Relaxed structures: Pnma BaI2(100) on Fm-3m HfO2(110)

1 cell of BaI2(100) on 3 of HfO2(110), with [010] along [001]; the film is strained by −0.1% and −4.7% in the plane and +2.7% along its normal. The learned potential PET-MAD placed the film on the substrate, for up to three pairs of terminations. DFT then relaxed up to 6 Å on each side of the interface, with the rest of the substrate held and the rest of the film rigid, and the same atoms of each slab alone.

The interface (10 Ba, 33 Hf, 20 I and 66 O atoms), relaxed in r2SCAN+rVV10:
129
Lattice="0 5.0379 0 -10.6871 0 0 0 0 56" pbc="T T F"
O -8.905 1.212 6.825
O -5.343 1.212 6.825
O -1.781 1.212 6.825
O -8.905 3.824 6.823
O -5.343 3.824 6.823
O -1.781 3.824 6.823
Hf -7.124 5.034 7.08
Hf -3.561 5.034 7.08
Hf 0.001 5.034 7.08
Hf -8.904 2.517 8.478
Hf -5.342 2.517 8.478
Hf -1.779 2.517 8.478
O -10.686 1.262 8.65
O -7.124 1.262 8.65
O -3.561 1.262 8.65
O -10.685 3.763 8.649
O -7.123 3.763 8.649
O -3.56 3.763 8.649
O -8.905 1.262 10.43
O -5.343 1.262 10.43
O -1.78 1.262 10.43
O -8.905 3.783 10.43
O -5.343 3.783 10.43
O -1.781 3.783 10.43
Hf -7.126 0 10.502
Hf -3.563 0 10.502
Hf -0.001 0 10.502
O -7.125 1.26 12.215
O -3.562 1.26 12.215
O 0 1.26 12.215
Hf -8.906 2.519 12.215
Hf -5.343 2.519 12.215
Hf -1.781 2.519 12.215
O -7.125 3.779 12.215
O -3.562 3.779 12.215
O 0 3.779 12.215
Hf -7.125 0 13.997
Hf -3.562 0 13.997
Hf 0 0 13.997
O -8.906 1.26 13.997
O -5.343 1.26 13.997
O -1.781 1.26 13.997
O -8.906 3.779 13.997
O -5.343 3.779 13.997
O -1.781 3.779 13.997
O -7.125 1.26 15.778
O -3.562 1.26 15.778
O 0 1.26 15.778
Hf -8.906 2.519 15.778
Hf -5.343 2.519 15.778
Hf -1.781 2.519 15.778
O -7.125 3.779 15.778
O -3.562 3.779 15.778
O 0 3.779 15.778
Hf -7.125 0 17.559
Hf -3.562 0 17.559
Hf 0 0 17.559
O -8.906 1.26 17.559
O -5.343 1.26 17.559
O -1.781 1.26 17.559
O -8.906 3.779 17.559
O -5.343 3.779 17.559
O -1.781 3.779 17.559
O -7.125 1.26 19.34
O -3.562 1.26 19.34
O 0 1.26 19.34
Hf -8.906 2.519 19.34
Hf -5.343 2.519 19.34
Hf -1.781 2.519 19.34
O -7.125 3.779 19.34
O -3.562 3.779 19.34
O 0 3.779 19.34
Hf -10.684 4.997 21.039
Hf -7.131 5.002 21.042
Hf -3.562 5.019 21.032
O -8.908 0.98 21.07
O -5.353 0.993 21.08
O -1.772 0.982 21.067
O -8.91 3.505 21.202
O -5.359 3.522 21.18
O -1.76 3.51 21.185
O -3.554 1.637 22.921
O -3.552 4.116 22.926
O -10.68 1.658 23.024
O -7.142 1.658 23.015
O -7.131 4.147 22.984
O -0.004 4.154 22.99
Hf -8.909 2.819 23.242
Hf -5.348 2.804 23.188
Hf -1.775 2.811 23.207
Hf -3.564 0.333 24.469
Hf -7.12 0.339 24.572
Hf -0.009 0.341 24.579
O -5.306 1.474 24.819
O -1.818 1.478 24.847
O -8.913 4.098 24.828
O -5.303 4.09 24.762
O -1.814 4.093 24.794
O -8.909 1.486 24.904
I -6.723 0.128 27.599
I -0.301 0.135 27.76
Ba -8.771 2.649 28.755
Ba -3.4 0.134 29.287
I -5.467 2.655 30.175
I -1.208 2.659 30.994
I -8.405 0.137 31.605
I -4.009 0.138 32.683
Ba -0.753 0.139 33.686
Ba -6.097 2.66 33.673
I -9.351 2.657 34.677
I -2.987 2.657 35.7
I -6.529 0.134 36.227
I -0.168 0.138 37.252
Ba -8.769 2.654 38.243
Ba -3.425 0.132 38.255
I -5.512 2.656 39.247
I -1.188 2.658 40.271
I -8.336 0.141 40.796
I -4.009 0.138 41.821
Ba -0.753 0.139 42.824
Ba -6.097 2.66 42.811
I -9.351 2.657 43.815
I -3.04 2.658 44.892
I -6.544 0.14 45.521
I -0.116 0.139 46.37
Ba -8.714 2.66 47.205
Ba -3.394 0.141 47.618
I -5.659 2.66 48.855
I -1.455 2.665 49.173

The strained slab of Pnma BaI2(100) alone (10 Ba and 20 I atoms), relaxed in r2SCAN+rVV10:
30
Lattice="0 5.0379 0 -10.6871 0 0 0 0 35.84" pbc="T T F"
I -6.758 0.138 7.01
I -0.32 0.138 7.369
Ba -8.722 2.656 8.546
Ba -3.38 0.14 8.943
I -5.445 2.658 9.801
I -1.186 2.658 10.69
I -8.359 0.14 11.296
I -4.003 0.14 12.354
Ba -6.091 2.662 13.343
Ba -0.747 0.141 13.357
I -9.345 2.659 14.348
I -2.981 2.659 15.371
I -6.523 0.136 15.897
I -0.162 0.14 16.922
Ba -3.419 0.134 17.926
Ba -8.763 2.655 17.914
I -5.506 2.658 18.917
I -1.182 2.659 19.942
I -8.33 0.143 20.466
I -4.003 0.14 21.492
Ba -0.747 0.141 22.495
Ba -6.091 2.662 22.482
I -9.345 2.659 23.486
I -3.034 2.66 24.562
I -6.538 0.142 25.192
I -0.11 0.141 26.041
Ba -8.708 2.662 26.875
Ba -3.388 0.143 27.289
I -5.652 2.662 28.525
I -1.449 2.666 28.843

The interface (10 Ba, 33 Hf, 20 I and 66 O atoms), relaxed in r2SCAN+rVV10:
129
Lattice="0 5.0379 0 -10.6871 0 0 0 0 57.6" pbc="T T F"
O -8.905 1.212 7.168
O -5.343 1.212 7.168
O -1.781 1.212 7.168
O -8.905 3.824 7.166
O -5.343 3.824 7.166
O -1.781 3.824 7.166
Hf -7.124 5.034 7.423
Hf -3.561 5.034 7.423
Hf 0.001 5.034 7.423
Hf -8.904 2.517 8.82
Hf -5.342 2.517 8.82
Hf -1.779 2.517 8.82
O -10.686 1.262 8.993
O -7.124 1.262 8.993
O -3.561 1.262 8.993
O -10.685 3.763 8.992
O -7.123 3.763 8.992
O -3.56 3.763 8.992
Hf -7.126 0 10.844
Hf -3.563 0 10.844
Hf -0.001 0 10.844
O -8.905 1.262 10.773
O -5.343 1.262 10.773
O -1.78 1.262 10.773
O -8.905 3.783 10.772
O -5.343 3.783 10.772
O -1.781 3.783 10.772
O -7.125 1.26 12.558
O -3.562 1.26 12.558
O 0 1.26 12.558
Hf -8.906 2.519 12.558
Hf -5.343 2.519 12.558
Hf -1.781 2.519 12.558
O -7.125 3.779 12.558
O -3.562 3.779 12.558
O 0 3.779 12.558
Hf -7.125 0 14.339
Hf -3.562 0 14.339
Hf 0 0 14.339
O -8.906 1.26 14.339
O -5.343 1.26 14.339
O -1.781 1.26 14.339
O -8.906 3.779 14.339
O -5.343 3.779 14.339
O -1.781 3.779 14.339
O -7.125 1.26 16.121
O -3.562 1.26 16.121
O 0 1.26 16.121
Hf -8.906 2.519 16.121
Hf -5.343 2.519 16.121
Hf -1.781 2.519 16.121
O -7.125 3.779 16.121
O -3.562 3.779 16.121
O 0 3.779 16.121
Hf -7.125 0 17.902
Hf -3.562 0 17.902
Hf 0 0 17.902
O -8.906 1.26 17.902
O -5.343 1.26 17.902
O -1.781 1.26 17.902
O -8.906 3.779 17.902
O -5.343 3.779 17.902
O -1.781 3.779 17.902
O -7.125 1.26 19.683
O -3.562 1.26 19.683
O 0 1.26 19.683
Hf -8.906 2.519 19.683
Hf -5.343 2.519 19.683
Hf -1.781 2.519 19.683
O -7.125 3.779 19.683
O -3.562 3.779 19.683
O 0 3.779 19.683
O -8.908 0.976 21.408
O -5.345 0.986 21.412
O -1.778 0.991 21.428
Hf -10.681 4.999 21.377
Hf -7.132 5.004 21.374
Hf -3.561 5.012 21.39
O -8.911 3.498 21.524
O -5.346 3.517 21.536
O -1.774 3.519 21.535
O -7.12 1.648 23.316
O -3.573 1.639 23.326
O -7.173 4.139 23.295
O -3.558 4.131 23.321
O -10.639 4.152 23.309
O -10.683 1.658 23.353
Hf -5.346 2.795 23.539
Hf -1.778 2.797 23.545
Hf -8.908 2.825 23.582
Hf -7.123 0.337 24.858
Hf -3.566 0.329 24.895
Hf -0.001 0.337 24.895
O -5.398 4.087 25.086
O -1.721 4.09 25.096
O -8.883 1.482 25.196
O -5.341 1.462 25.213
O -1.812 1.464 25.189
O -8.903 4.098 25.203
I -3.542 3.897 27.777
I -0.275 1.238 28.299
Ba -3.703 1.363 29.885
Ba -9.466 3.759 29.899
I -6.191 3.844 30.688
I -1.749 3.825 31.815
I -8.961 1.282 32.43
I -4.643 1.302 33.368
Ba -1.387 1.303 34.371
Ba -6.731 3.824 34.358
I -9.985 3.821 35.362
I -3.621 3.821 36.385
I -7.163 1.298 36.911
I -0.802 1.302 37.936
Ba -4.059 1.296 38.94
Ba -9.402 3.818 38.928
I -6.146 3.82 39.931
I -1.822 3.822 40.956
I -8.969 1.305 41.48
I -4.643 1.302 42.506
Ba -1.387 1.303 43.509
Ba -6.731 3.824 43.496
I -9.985 3.821 44.5
I -3.599 3.821 45.39
I -7.132 1.303 46.064
I -0.82 1.306 47.174
Ba -4.124 1.303 47.808
Ba -9.075 3.825 48.164
I -5.652 3.823 49.458
I -9.167 1.309 50.376

The strained slab of Pnma BaI2(100) alone (10 Ba and 20 I atoms), relaxed in r2SCAN+rVV10:
30
Lattice="0 5.0379 0 -10.6871 0 0 0 0 36" pbc="T T F"
I -3.519 3.807 6.567
I -0.218 1.29 7.503
Ba -3.666 1.286 8.758
Ba -9.469 3.811 9.163
I -6.137 3.798 9.662
I -1.796 3.806 10.885
I -8.887 1.288 11.578
I -4.636 1.286 12.429
Ba -1.38 1.286 13.432
Ba -6.724 3.808 13.419
I -9.978 3.805 14.423
I -3.614 3.804 15.447
I -7.156 1.282 15.973
I -0.794 1.286 16.998
Ba -4.052 1.279 18.001
Ba -9.395 3.801 17.989
I -6.139 3.803 18.993
I -1.815 3.805 20.018
I -8.962 1.288 20.542
I -4.636 1.286 21.567
Ba -1.38 1.286 22.57
Ba -6.724 3.808 22.557
I -9.978 3.805 23.561
I -3.592 3.805 24.451
I -7.125 1.286 25.125
I -0.813 1.289 26.236
Ba -4.117 1.286 26.869
Ba -9.068 3.808 27.226
I -5.645 3.806 28.519
I -9.16 1.292 29.438
